Relaxed surfaces of Th3La2 (Immm)

Miller indices refer to the conventional cell with roughly a = 3.6 Å, b = 5.0 Å, c = 18.1 Å. A slab's termination, or an adsorbate's site, needn't be the most stable one. Unless it was free, the lattice is the bulk crystal's, which may come from another functional.

A (001) slab (4 La and 6 Th atoms), relaxed in r2SCAN+rVV10:
10
Lattice="3.5723 0 0 0 5.0723 0 0 0 31.7173" pbc="T T F"
La 0 0 7.87
Th 1.786 2.536 9.633
Th 0 0 11.35
Th 1.786 2.536 13.073
La 0 0 14.819
La 1.786 2.536 16.898
Th 0 0 18.644
Th 1.786 2.536 20.367
Th 0 0 22.084
La 1.786 2.536 23.848

A (015) slab (10 La and 15 Th atoms), relaxed in r2SCAN+rVV10:
25
Lattice="3.5723 0 0 1.7861 15.5879 0 0 0 27.635" pbc="T T F"
La 1.787 2.876 7.97
La 3.579 6.332 7.961
Th 3.575 12.371 8.004
Th 1.789 15.373 8.043
Th 1.789 9.344 8.092
Th 1.789 13.379 10.849
Th 1.788 0.923 10.855
Th 3.574 4.02 10.855
La 3.573 10.304 10.908
La 1.789 7.131 10.981
Th 3.571 1.992 13.696
La 3.572 14.444 13.667
Th 1.786 5.044 13.818
Th 3.573 8.096 13.939
La 1.787 11.231 13.968
La 1.783 2.956 16.654
La 1.785 15.371 16.727
Th 3.57 6.067 16.78
Th 1.784 9.164 16.78
Th 3.569 12.296 16.786
Th 1.783 0.743 19.543
Th 3.57 10.302 19.592
Th 1.784 13.305 19.631
La 3.566 3.755 19.674
La 1.785 7.211 19.665

A (110) slab (10 La and 15 Th atoms), relaxed in r2SCAN+rVV10:
25
Lattice="6.204 0 0 -3.102 9.0654 0 0 0 27.3226" pbc="T T F"
La 0.102 3.435 7.731
La 3.204 5.63 7.731
Th 0.036 0 7.931
Th 3.085 1.639 7.946
Th -0.017 7.427 7.946
La 4.146 3.572 10.599
La 1.044 5.493 10.599
Th 4.184 0 10.831
Th 1.053 1.776 10.79
Th -2.049 7.29 10.79
Th 2.09 0 13.661
Th 5.192 1.764 13.661
La 2.09 3.519 13.661
La -1.012 5.547 13.661
Th 2.09 7.302 13.661
Th 6.2 0 16.492
Th 3.128 1.776 16.533
Th 0.026 7.29 16.533
La 0.034 3.572 16.724
La 3.136 5.493 16.724
Th 4.144 0 19.392
Th 1.095 1.639 19.377
Th -2.007 7.427 19.377
La 4.078 3.435 19.592
La 0.976 5.63 19.592

A (017) slab (12 La and 18 Th atoms), relaxed in r2SCAN+rVV10:
30
Lattice="3.5723 0 0 1.7861 19.9337 0 0 0 28.8052" pbc="T T F"
La 1.783 13.379 8.01
Th 3.569 10.259 8.356
Th 1.785 7.248 8.728
Th 3.57 4.197 9.168
La 1.784 1.17 9.526
La 1.783 17.626 10.046
Th 3.571 14.7 10.714
Th 1.785 11.662 11.039
Th 3.57 8.599 11.411
La 1.785 5.524 11.827
La 3.568 2.385 12.362
Th 3.572 19.202 12.744
Th 1.785 16.219 13.374
Th 3.572 13.136 13.719
La 1.788 10.062 14.091
La 3.57 6.933 14.714
Th 1.787 3.859 15.086
Th 3.573 0.776 15.431
Th 3.573 17.726 16.061
La 1.791 14.61 16.443
La 3.573 11.471 16.979
Th 1.788 8.396 17.394
Th 3.573 5.333 17.767
Th 1.787 2.295 18.091
La 1.789 19.302 18.76
La 3.575 15.825 19.28
Th 1.788 12.798 19.638
Th 3.573 9.747 20.077
Th 1.79 6.736 20.449
La 3.576 3.616 20.795
